Relaxed structures from a DFT study of an O vacancy near the interface of amorphous Al2O3 on amorphous InGaZn4O7

They can include metastable forms and reference structures, such as a clean host or a free molecule. Learned potentials proposed many of the starting structures, and made any amorphous part.

A reaction's end (Al52Ga11H2In11O154Zn44, charge +2), relaxed in r2SCAN:
274
Lattice="11 0 0 0 11 0 0 0 25.5228" pbc="T T T"
O 2.199 0.311 0.036
Al 3.636 1.349 0.042
Zn 3.592 4.366 0.056
Zn 0.567 1.321 0.176
O 5.534 3.879 0.167
O 8.581 7.763 0.195
Al 10.694 4.585 0.35
Zn 2.355 6.886 0.252
Zn 10.549 7.902 0.437
Zn 5.107 8.648 0.387
Ga 6.663 0.505 0.511
O 7.017 9.735 0.603
In 7.576 5.835 0.655
O 3.218 8.805 0.777
Zn 8.639 2.325 1.397
O 3.014 5.594 1.447
O 6.031 7.21 1.447
O 3.977 1.888 1.7
O 10.44 1.569 1.828
O 6.895 1.372 2.125
O 7.777 3.994 2.056
O 10.858 4.481 2.147
O 0.849 7.62 2.118
In 7.756 8.464 2.142
In 5.73 3.197 2.256
Zn 4.478 6.526 2.375
Zn 1.357 5.734 2.543
O 8.709 6.62 2.6
Zn 2.362 8.87 2.581
Zn 10.688 10.907 2.764
Ga 3.071 0.959 3.018
O 9.544 9.372 3.016
O 1.683 10.681 3.017
Zn 0.352 2.788 3.159
O 4.907 4.878 3.311
Zn 10.484 7.676 3.527
In 8.966 4.819 3.622
O 3.806 7.915 3.62
O 6.971 9.591 3.699
Zn 6.349 0.617 3.839
O 2.176 2.414 3.822
O 4.413 10.984 3.82
O 5.479 2.496 4.4
O 1.959 5.478 4.431
Zn 5.237 9.011 4.408
In 3.449 3.866 4.617
O 10.225 3.389 4.715
Ga 8.685 10.02 4.656
O 10.323 0.192 4.806
Zn 5.789 5.769 4.802
O 0.99 8.439 4.87
Zn 1.137 10.401 5.012
O 9.971 6.365 5.058
Zn 2.64 7.292 5.071
O 7.594 5.011 5.267
O 7.686 0.443 5.386
O 6.421 7.397 5.55
Zn 4.318 0.591 5.67
In 0.392 4.862 5.737
Zn 9.442 1.602 5.903
Ga 8.196 6.866 5.905
O 8.964 8.698 5.94
In 6.463 3.263 6.149
O 4.649 4.701 6.065
O 2.455 0.233 6.194
O 5.002 9.759 6.228
O 1.818 3.568 6.647
In 10.865 8.044 6.597
Zn 1.473 1.65 6.936
O 3.295 7.686 6.851
Zn 6.633 10.76 6.886
O 5.415 1.449 7.062
O 8.222 2.516 7.129
Zn 5.371 8.078 7.144
Zn 2.936 9.606 7.345
O 0.591 6.201 7.426
O 10.704 1.472 7.613
O 8.709 6.809 7.747
O 0.92 9.367 7.769
Zn 4.658 5.143 7.943
O 6.223 4.056 8.18
Zn 2.312 6.856 8.257
O 6.796 9.569 8.423
Zn 4.198 1.27 8.547
Ga 1.942 3.814 8.488
O 5.601 6.765 8.533
Zn 9.694 2.862 8.557
Zn 7.001 2.379 8.735
Zn 0.063 10.854 8.651
Zn 7.307 5.606 8.78
O 2.538 2.122 8.941
Zn 10.226 5.725 8.895
O 3.912 10.301 8.995
O 3.088 5.12 9.1
In 8.491 8.495 9.058
O 0.374 4.035 9.39
O 8.776 4.467 9.365
O 9.49 10.185 9.707
O 5.672 1.494 9.91
Zn 5.721 10.438 9.884
O 2.459 7.672 9.978
O 8.491 2.048 10.089
O 10.417 7.178 10.192
Zn 5.8 7.631 10.206
O 1.084 0.057 10.338
O 7.596 7.133 10.399
In 2.691 9.704 10.63
Ga 8.444 0.361 10.806
In 2.161 1.724 11.049
H 3.768 7.733 11.028
Ga 8.383 3.716 11.11
Zn 3.182 4.974 11.085
Ga 1.017 7.285 11.059
Zn 0.32 4.392 11.346
O 7.029 10.304 11.301
Ga 5.436 2.537 11.401
O 6.559 4.027 11.368
O 4.501 8.294 11.4
O 3.715 3.216 11.52
Zn 10.691 10.037 11.471
O 3.561 0.261 11.745
O 9.569 4.991 11.847
Zn 8.982 6.963 11.761
O 1.661 5.77 12.013
O 1.14 8.847 12.011
O 0.659 2.671 12.127
O 9.581 0.411 12.243
H 4.992 5.955 12.482
O 9.373 8.671 12.637
O 8.422 2.719 12.876
Zn 6.485 5.302 12.886
Zn 7.732 9.628 13.02
O 5.65 1.629 13.092
Ga 10.13 1.986 13.129
Zn 4.824 7.468 13.283
Al 4.148 0.505 13.376
O 8.011 6.25 13.636
Zn 10.976 8.584 13.705
Zn 9.649 5.247 13.818
O 2.989 7.488 13.876
O 3.158 1.659 14.142
Ga 7.106 2.412 14.128
Zn 4.29 3.248 14.101
Al 1.95 6.048 14.074
O 6.343 8.312 14.135
Zn 1.528 2.682 14.164
O 2.699 4.418 14.207
O 0.181 6.668 14.192
O 0.203 1.187 14.332
O 4.229 9.979 14.326
O 10.514 3.689 14.402
O 6.172 4.047 14.371
O 7.184 10.649 14.591
O 1.233 9.602 14.804
Al 2.856 8.911 14.925
Al 7.599 7.323 15.018
Al 5.774 9.773 15.284
Al 0.359 10.98 15.523
O 7.812 1.886 15.752
O 9.118 7.79 15.842
O 9.703 10.398 15.926
Al 8.125 0.175 15.972
O 4.319 5.686 15.991
O 1.743 5.974 15.96
Al 0.109 6.729 16.042
Al 10.746 3.76 16.132
Al 2.922 4.434 16.149
Al 5.884 4.769 16.091
O 1.483 3.224 16.249
O 4.551 3.221 16.152
O 6.794 6.375 16.231
O 5.322 0.147 16.565
O 10.075 5.395 16.577
O 3.198 8.403 16.567
O 6.452 8.913 16.699
O 0.903 0.517 17.022
O 7.386 4.142 16.996
Al 9.748 8.972 16.987
Al 4.824 1.774 17.128
O 0.347 8.197 17.067
O 9.84 2.842 17.259
Al 3.537 6.479 17.433
Al 1.604 1.97 17.538
Al 7.952 2.505 17.545
Al 8.55 5.338 17.57
O 7.747 0.06 17.724
Al 6.435 7.46 17.81
Al 1.94 8.652 17.825
O 3.274 1.52 17.948
O 3.052 4.729 17.923
Al 6.103 10.258 18
O 6.152 2.333 18.206
O 5.051 6.522 18.431
O 7.799 6.601 18.566
O 2.443 7.202 18.627
O 9.472 9.438 18.674
O 2.224 10.039 18.835
O 1.087 2.93 18.921
O 8.771 1.915 19.134
Al 10.195 3.067 19.128
O 9.184 4.575 19.113
O 5.961 8.812 19.065
O 5.103 0.138 19.337
Al 8.951 0.153 19.265
Al 3.339 0.335 19.266
Al 2.506 4.176 19.485
Al 5.747 3.097 19.73
O 3.943 3.108 20.104
O 6.468 4.689 20.064
O 1.142 5.289 20.07
Al 5.203 5.926 20.096
O 0.731 8.406 20.141
Al 10.004 8.505 20.07
Al 8.192 5.623 20.172
O 10.681 0.257 20.263
Al 2.027 6.958 20.335
Al 1.188 10.138 20.426
O 9.338 6.996 20.478
O 3.576 5.584 20.641
Al 5.038 8.646 20.578
O 7.754 10.793 20.561
O 2.452 0.42 20.798
Al 6.112 0.349 20.889
O 10.544 3.031 20.961
O 3.305 8.344 20.978
O 5.909 2.075 21.159
O 5.86 7.163 21.195
Al 0.578 4.369 21.434
Al 10.753 1.427 21.683
O 9.529 9.189 21.654
O 5.297 9.983 21.672
Al 4.258 2.637 21.855
O 8.376 5.551 22.041
O 2.193 3.767 22.065
O 1.831 6.637 22.145
Al 9.03 7.302 22.202
Al 8.408 10.479 22.236
O 0.959 10.064 22.364
O 9.238 1.124 22.524
Al 3.293 5.345 22.517
Al 2.359 0.317 22.588
Al 2.968 8.084 22.747
O 3.967 1.151 22.784
O 4.721 4.093 22.819
O 6.839 0.327 22.995
O 1.073 1.609 22.958
O 10.798 4.818 22.979
O 7.637 7.943 23.02
Al 5.976 7.231 23.094
O 4.209 6.848 23.172
Al 8.967 4.58 23.348
O 10.43 7.498 23.298
O 7.563 3.383 23.404
Al 10.621 9.317 23.385
Al 5.076 10.566 23.398
Al 7.906 1.663 23.549
O 3.262 9.853 23.505
Al 0.807 6.362 23.657
Al 1.65 3.265 23.784
O 8.97 9.954 23.908
Al 6.051 4.222 23.998
O 2.301 5.107 24.113
O 5.767 8.878 24.11
O 6.53 5.889 24.224
O 1.925 7.881 24.218
Al 7.714 8.892 24.57
O 3.025 2.732 24.764
Al 2.128 9.568 25.026
O 5.064 0.412 25.098
O 0.403 3.161 25.118
O 9.085 4.742 25.134
O 0.304 9.559 25.104
O 8.032 1.478 25.277
O 0.37 6.149 25.444

A reaction's end (Al52Ga11H2In11O154Zn44, charge +2), relaxed in r2SCAN:
274
Lattice="11 0 0 0 11 0 0 0 25.5228" pbc="T T T"
O 2.195 0.314 0.022
Al 3.633 1.349 0.038
Zn 3.587 4.372 0.056
Zn 0.558 1.317 0.182
O 5.531 3.888 0.169
O 8.572 7.758 0.198
Al 10.69 4.58 0.346
Zn 2.335 6.897 0.271
Zn 10.538 7.898 0.424
Zn 5.097 8.649 0.381
Ga 6.657 0.504 0.516
O 7.014 9.734 0.602
In 7.566 5.829 0.65
O 3.211 8.809 0.782
Zn 8.622 2.325 1.401
O 2.994 5.59 1.449
O 6.017 7.205 1.44
O 3.961 1.884 1.699
O 10.417 1.557 1.823
O 6.883 1.364 2.131
O 7.755 3.996 2.051
O 10.838 4.478 2.141
O 0.83 7.615 2.102
In 7.728 8.458 2.145
In 5.713 3.194 2.258
Zn 4.462 6.526 2.369
Zn 1.333 5.727 2.54
O 8.694 6.616 2.605
Zn 2.337 8.87 2.584
Zn 10.637 10.899 2.77
Ga 3.037 0.952 3.007
O 9.502 9.357 3.035
O 1.643 10.679 3.002
Zn 0.312 2.787 3.152
O 4.881 4.88 3.309
Zn 10.443 7.651 3.495
In 8.911 4.816 3.635
O 3.777 7.904 3.616
O 6.931 9.565 3.715
Zn 6.302 0.613 3.843
O 2.137 2.408 3.803
O 4.372 10.982 3.822
O 5.466 2.497 4.378
O 1.912 5.469 4.431
Zn 5.204 8.984 4.438
In 3.407 3.857 4.586
O 10.167 3.384 4.697
Ga 8.629 10.001 4.677
O 10.268 0.167 4.811
Zn 5.73 5.772 4.82
O 0.95 8.419 4.832
Zn 1.09 10.384 4.993
O 9.905 6.374 5.084
Zn 2.612 7.284 5.064
O 7.54 5.01 5.282
O 7.636 0.435 5.396
O 6.349 7.384 5.618
Zn 4.24 0.56 5.679
In 0.336 4.842 5.725
Zn 9.39 1.567 5.926
Ga 8.125 6.848 5.941
O 4.597 4.67 6.045
O 8.886 8.696 6.002
O 2.385 0.202 6.181
In 6.407 3.246 6.153
O 4.932 9.74 6.229
In 10.814 8.033 6.546
O 1.741 3.552 6.641
Zn 1.435 1.627 6.944
O 3.245 7.651 6.851
Zn 6.542 10.786 6.884
O 5.342 1.456 7.046
O 8.175 2.517 7.147
Zn 5.325 8.101 7.236
O 0.468 6.179 7.418
Zn 2.877 9.582 7.362
O 10.655 1.435 7.606
O 0.876 9.302 7.747
O 8.552 6.795 7.813
Zn 4.55 5.087 7.911
O 6.122 4.005 8.196
Zn 2.178 6.809 8.191
O 6.661 9.594 8.399
Zn 9.651 2.869 8.538
Ga 1.857 3.774 8.489
Zn 4.189 1.202 8.591
O 5.481 6.721 8.612
Zn 0.063 10.81 8.624
Zn 6.933 2.33 8.74
Zn 7.139 5.591 8.806
O 2.493 2.087 8.898
Zn 10.136 5.724 8.903
In 8.334 8.563 8.951
O 3.841 10.293 8.962
O 2.983 5.088 9.071
O 0.265 3.979 9.37
O 8.655 4.526 9.387
O 9.47 10.141 9.656
O 5.666 1.412 9.946
O 2.548 7.629 9.902
O 8.496 2.057 10.062
Zn 5.66 10.208 10.059
Zn 4.523 7.129 10.207
O 10.512 7.089 10.244
O 1.1 10.97 10.3
O 7.58 7.308 10.539
In 2.779 9.656 10.682
Ga 8.5 0.367 10.774
In 2.1 1.687 10.992
H 6.902 7.857 10.964
Ga 8.375 3.684 11.086
Zn 3.352 4.976 11.136
Ga 1.143 7.218 11.051
O 4.75 8.746 11.234
Zn 0.328 4.398 11.331
O 7.131 10.337 11.348
Ga 5.39 2.484 11.401
O 6.536 3.993 11.402
Zn 10.725 9.969 11.413
O 3.667 3.137 11.493
H 4.625 5.986 11.494
Zn 9.13 6.991 11.748
O 3.472 0.296 11.82
O 9.544 4.96 11.861
O 1.693 5.713 12.03
O 1.215 8.791 11.985
O 0.667 2.677 12.127
O 9.675 0.418 12.183
O 9.474 8.697 12.646
O 8.409 2.672 12.885
Zn 6.84 5.103 12.937
Zn 4.799 8.156 13.048
Zn 7.864 9.707 13.045
O 5.612 1.627 13.13
Ga 10.148 1.983 13.116
Al 4.102 0.534 13.418
O 8.089 6.306 13.648
Zn 0.085 8.603 13.688
Zn 9.764 5.311 13.816
O 3.103 7.518 13.836
Al 2.056 6.062 14.034
Zn 1.552 2.695 14.143
Zn 4.321 3.223 14.138
O 6.431 8.396 14.096
Ga 7.111 2.322 14.154
O 2.756 4.414 14.21
O 0.265 6.689 14.194
O 0.211 1.206 14.345
O 3.166 1.642 14.3
O 4.285 9.96 14.309
O 10.534 3.703 14.396
O 6.209 4.023 14.39
O 7.25 10.74 14.602
O 1.306 9.626 14.806
Al 7.613 7.369 15.022
Al 2.902 8.888 14.957
Al 5.851 9.826 15.286
Al 0.409 10.996 15.527
O 7.849 1.914 15.798
O 1.831 6.012 15.946
O 9.129 7.812 15.85
O 9.754 10.409 15.939
Al 8.194 0.209 16.012
O 4.351 5.681 16.009
Al 0.196 6.735 16.043
Al 10.774 3.767 16.123
Al 5.915 4.787 16.101
O 4.6 3.235 16.174
O 1.508 3.25 16.25
Al 2.964 4.439 16.154
O 6.798 6.404 16.208
O 5.357 0.163 16.559
O 10.137 5.418 16.575
O 3.238 8.408 16.594
O 6.486 8.928 16.687
O 0.937 0.538 17.029
O 7.424 4.184 17.006
Al 9.783 8.974 16.99
Al 4.859 1.785 17.142
O 0.389 8.21 17.058
O 9.868 2.873 17.267
Al 3.556 6.478 17.435
Al 1.64 1.992 17.535
Al 7.981 2.553 17.564
Al 8.61 5.362 17.574
O 7.776 0.045 17.742
Al 6.454 7.464 17.797
Al 1.97 8.658 17.844
O 3.068 4.729 17.931
O 3.305 1.531 17.952
Al 6.129 10.263 18.003
O 6.189 2.351 18.217
O 5.073 6.525 18.433
O 7.827 6.614 18.554
O 2.461 7.198 18.631
O 9.507 9.442 18.677
O 2.249 10.048 18.842
O 1.116 2.933 18.928
O 8.803 1.921 19.13
Al 10.228 3.076 19.131
O 9.213 4.588 19.118
O 5.968 8.815 19.055
O 5.127 0.151 19.333
Al 8.975 0.157 19.271
Al 3.361 0.35 19.273
Al 2.525 4.181 19.495
Al 5.767 3.104 19.741
O 3.963 3.109 20.109
O 6.487 4.698 20.066
O 1.152 5.293 20.07
Al 5.216 5.93 20.096
O 0.751 8.412 20.139
Al 10.023 8.511 20.077
Al 8.205 5.631 20.169
O 10.698 0.261 20.269
Al 2.04 6.959 20.338
Al 1.207 10.145 20.43
O 9.349 7.004 20.48
O 3.589 5.584 20.642
Al 5.048 8.649 20.573
O 7.772 10.797 20.564
O 2.469 0.427 20.803
Al 6.13 0.354 20.894
O 10.559 3.034 20.962
O 3.317 8.344 20.979
O 5.926 2.079 21.167
O 5.872 7.169 21.192
Al 0.589 4.375 21.436
Al 10.762 1.432 21.687
O 9.545 9.195 21.66
O 5.305 9.987 21.665
Al 4.27 2.636 21.859
O 8.384 5.555 22.038
O 2.202 3.769 22.062
O 1.839 6.638 22.145
Al 9.037 7.303 22.205
Al 8.419 10.482 22.241
O 0.972 10.065 22.367
O 9.246 1.129 22.53
Al 3.301 5.344 22.519
Al 2.368 0.32 22.594
Al 2.977 8.084 22.748
O 3.979 1.151 22.787
O 4.727 4.094 22.819
O 6.846 0.326 22.992
O 1.082 1.611 22.957
O 10.803 4.819 22.979
O 7.643 7.948 23.019
Al 5.983 7.232 23.091
O 4.217 6.847 23.169
Al 8.969 4.58 23.346
O 10.438 7.499 23.299
O 7.565 3.385 23.401
Al 10.628 9.319 23.384
Al 5.081 10.567 23.396
O 3.271 9.852 23.505
Al 7.908 1.665 23.55
Al 0.815 6.36 23.658
Al 1.654 3.265 23.784
O 8.975 9.954 23.913
Al 6.053 4.223 23.999
O 2.303 5.107 24.111
O 5.771 8.878 24.108
O 6.537 5.889 24.218
O 1.932 7.879 24.219
Al 7.716 8.893 24.572
O 3.033 2.735 24.759
Al 2.129 9.569 25.024
O 5.062 0.41 25.098
O 0.406 3.158 25.118
O 9.082 4.739 25.131
O 0.305 9.557 25.102
O 8.021 1.48 25.279
O 0.366 6.144 25.438

A reaction's end (Al52Ga11H2In11O154Zn44, charge +2), relaxed in r2SCAN:
274
Lattice="11 0 0 0 11 0 0 0 25.5228" pbc="T T T"
O 2.195 0.32 0.013
Al 3.635 1.352 0.043
Zn 3.59 4.388 0.053
Zn 0.56 1.322 0.174
O 5.536 3.899 0.172
O 8.569 7.752 0.189
Zn 2.302 6.927 0.319
Al 10.688 4.581 0.354
Zn 10.53 7.899 0.428
Zn 5.1 8.642 0.387
Ga 6.657 0.499 0.525
O 7.013 9.73 0.599
In 7.563 5.821 0.657
O 3.217 8.823 0.788
Zn 8.628 2.319 1.405
O 2.997 5.593 1.449
O 6.018 7.2 1.444
O 3.97 1.875 1.706
O 10.426 1.556 1.818
O 6.889 1.364 2.136
O 7.76 3.988 2.056
O 10.843 4.471 2.15
O 0.858 7.605 2.1
In 7.743 8.451 2.134
In 5.716 3.186 2.257
Zn 4.466 6.516 2.375
Zn 1.345 5.709 2.553
O 8.7 6.608 2.592
Zn 2.353 8.874 2.592
Zn 10.671 10.892 2.752
Ga 3.056 0.946 3.025
O 9.529 9.355 2.995
O 1.663 10.674 3.014
Zn 0.326 2.769 3.155
O 4.874 4.859 3.304
Zn 10.463 7.656 3.498
In 8.938 4.807 3.625
O 3.789 7.904 3.616
O 6.953 9.592 3.673
O 2.151 2.401 3.811
O 4.392 10.977 3.834
Zn 6.324 0.619 3.858
O 5.477 2.489 4.392
O 1.936 5.457 4.434
Zn 5.233 8.996 4.394
In 3.422 3.84 4.614
Ga 8.651 10.006 4.636
O 10.185 3.363 4.701
O 10.29 0.17 4.789
Zn 5.755 5.739 4.79
O 0.942 8.407 4.838
Zn 2.6 7.284 5.048
Zn 1.095 10.364 5.014
O 9.938 6.341 5.051
O 7.565 4.998 5.273
O 7.658 0.414 5.405
O 6.372 7.375 5.518
Zn 4.293 0.532 5.704
In 0.355 4.831 5.719
Zn 9.404 1.564 5.899
Ga 8.144 6.854 5.898
O 8.909 8.671 5.903
O 4.629 4.662 6.061
O 2.423 0.188 6.184
In 6.437 3.246 6.151
O 5.03 9.736 6.212
O 1.77 3.525 6.615
In 10.798 7.998 6.561
O 3.237 7.689 6.826
Zn 1.441 1.6 6.927
Zn 6.618 10.728 6.93
O 5.393 1.435 7.079
O 8.187 2.49 7.127
Zn 5.277 8.041 7.096
O 0.539 6.163 7.41
Zn 2.834 9.583 7.397
O 10.669 1.444 7.606
O 8.669 6.823 7.744
O 0.832 9.348 7.696
Zn 4.624 5.072 7.941
O 6.201 4.019 8.21
Zn 2.264 6.818 8.218
Zn 9.654 2.857 8.511
Ga 1.881 3.763 8.452
O 5.556 6.725 8.469
O 6.742 9.615 8.514
Zn 4.169 1.19 8.565
Zn 0.036 10.816 8.642
Zn 6.921 2.283 8.7
Zn 7.263 5.61 8.775
O 2.491 2.077 8.897
Zn 10.196 5.734 8.884
O 3.03 5.068 9.037
O 3.856 10.277 8.968
In 8.399 8.494 9.076
O 8.748 4.476 9.329
O 0.332 4.008 9.387
O 9.475 10.151 9.715
O 5.625 1.454 9.945
O 2.4 7.608 9.924
O 8.47 2.046 10.053
Zn 5.613 7.619 10.109
Zn 5.659 10.35 10.082
O 10.367 7.13 10.244
O 1.114 10.942 10.29
O 7.48 7.121 10.4
In 2.778 9.564 10.664
Ga 8.49 0.374 10.803
In 2.091 1.655 10.989
Ga 8.352 3.686 11.017
Zn 3.05 4.917 10.996
Ga 1.006 7.257 11.046
Zn 0.263 4.376 11.337
O 4.716 8.722 11.286
Ga 5.371 2.525 11.402
O 6.525 4.028 11.413
Zn 10.73 10.013 11.445
O 7.076 10.435 11.413
O 3.644 3.177 11.477
H 4.987 5.54 11.58
Zn 8.912 7.012 11.728
O 3.463 0.252 11.79
H 4.524 6.115 11.786
O 9.485 4.941 11.863
O 1.621 5.742 12.031
O 1.16 8.798 12.028
O 0.657 2.667 12.13
O 9.669 0.448 12.208
O 9.405 8.692 12.653
O 8.355 2.685 12.927
O 5.566 1.627 13.108
Ga 10.113 2.018 13.142
Zn 7.068 4.903 13.066
Zn 4.819 8.21 13.106
Zn 7.812 9.713 13.053
Al 4.071 0.53 13.387
O 8.12 6.319 13.677
Zn 0.018 8.616 13.702
Zn 9.832 5.378 13.797
O 3.116 7.529 13.85
Zn 1.53 2.716 14.136
Al 2.066 6.083 14.072
O 6.459 8.452 14.127
Ga 7.081 2.175 14.187
Zn 4.308 3.214 14.155
O 2.748 4.428 14.214
O 0.285 6.718 14.231
O 3.127 1.644 14.252
O 4.275 9.978 14.317
O 0.164 1.246 14.387
O 10.536 3.74 14.392
O 6.207 3.94 14.446
O 7.213 10.844 14.607
O 1.277 9.64 14.806
Al 7.622 7.386 15.038
Al 2.875 8.91 14.96
Al 5.837 9.869 15.313
Al 0.389 0.011 15.537
O 7.868 1.923 15.848
O 9.132 7.817 15.876
O 4.348 5.667 16.019
O 1.848 6.027 15.978
O 9.735 10.408 15.95
Al 8.188 0.218 16.053
Al 10.77 3.776 16.126
Al 5.918 4.789 16.112
Al 0.211 6.747 16.079
O 4.553 3.219 16.19
Al 2.966 4.422 16.172
O 6.772 6.424 16.197
O 1.501 3.252 16.259
O 5.345 0.178 16.586
O 10.152 5.43 16.596
O 3.231 8.437 16.594
O 6.497 8.956 16.695
O 0.925 0.537 17.043
O 7.426 4.211 17.027
Al 9.784 8.981 17.012
O 0.393 8.225 17.079
Al 4.845 1.794 17.176
O 9.87 2.899 17.286
Al 3.544 6.468 17.441
Al 1.627 1.994 17.55
Al 7.983 2.579 17.585
Al 8.628 5.371 17.596
O 7.768 0.042 17.776
Al 6.446 7.471 17.795
O 3.062 4.727 17.949
Al 1.978 8.675 17.856
O 3.291 1.533 17.975
Al 6.123 10.273 18.029
O 6.186 2.373 18.229
O 5.069 6.525 18.43
O 7.824 6.627 18.552
O 2.463 7.209 18.638
O 9.512 9.453 18.694
O 1.112 2.937 18.946
O 2.251 10.057 18.864
O 8.803 1.93 19.142
Al 10.23 3.087 19.148
O 9.211 4.599 19.142
O 5.947 8.817 19.057
Al 8.974 0.166 19.29
Al 3.359 0.359 19.299
O 5.128 0.167 19.353
Al 2.524 4.183 19.515
Al 5.767 3.113 19.761
O 3.964 3.109 20.123
O 6.485 4.709 20.077
O 1.148 5.301 20.079
Al 5.211 5.938 20.096
Al 10.024 8.519 20.091
Al 8.195 5.643 20.183
O 0.751 8.418 20.154
O 10.697 0.269 20.285
Al 2.038 6.966 20.347
Al 1.205 10.152 20.449
O 9.338 7.017 20.487
O 3.586 5.586 20.646
Al 5.04 8.654 20.582
O 7.772 10.8 20.579
O 2.464 0.436 20.824
Al 6.134 0.361 20.921
O 10.555 3.041 20.978
O 3.313 8.346 20.99
O 5.929 2.088 21.185
O 5.869 7.174 21.194
Al 0.586 4.383 21.447
Al 10.762 1.439 21.702
O 9.552 9.203 21.674
O 5.3 9.99 21.675
Al 4.268 2.639 21.873
O 8.386 5.562 22.049
O 2.201 3.771 22.063
O 1.839 6.641 22.153
Al 9.039 7.308 22.216
Al 8.421 10.483 22.254
O 0.971 10.072 22.383
O 9.246 1.132 22.542
Al 3.3 5.348 22.525
Al 2.366 0.325 22.613
O 3.979 1.154 22.8
O 4.725 4.098 22.826
Al 2.977 8.083 22.761
O 6.843 0.329 22.994
O 1.081 1.618 22.973
O 10.802 4.825 22.988
O 7.64 7.96 23.014
Al 5.983 7.235 23.093
O 4.219 6.846 23.172
O 10.44 7.502 23.309
O 7.565 3.389 23.404
Al 8.97 4.583 23.354
Al 10.628 9.322 23.396
Al 5.077 10.564 23.407
O 3.27 9.851 23.512
Al 7.904 1.669 23.556
Al 0.82 6.362 23.671
Al 1.657 3.273 23.793
O 8.975 9.957 23.924
Al 6.055 4.229 24.002
O 2.298 5.106 24.112
O 5.767 8.876 24.111
O 6.542 5.894 24.217
O 1.935 7.877 24.233
Al 7.712 8.893 24.573
O 3.037 2.743 24.768
Al 2.13 9.572 25.03
O 5.063 0.41 25.104
O 0.408 3.164 25.123
O 9.081 4.735 25.139
O 0.306 9.556 25.114
O 8.017 1.48 25.283
O 0.36 6.145 25.447
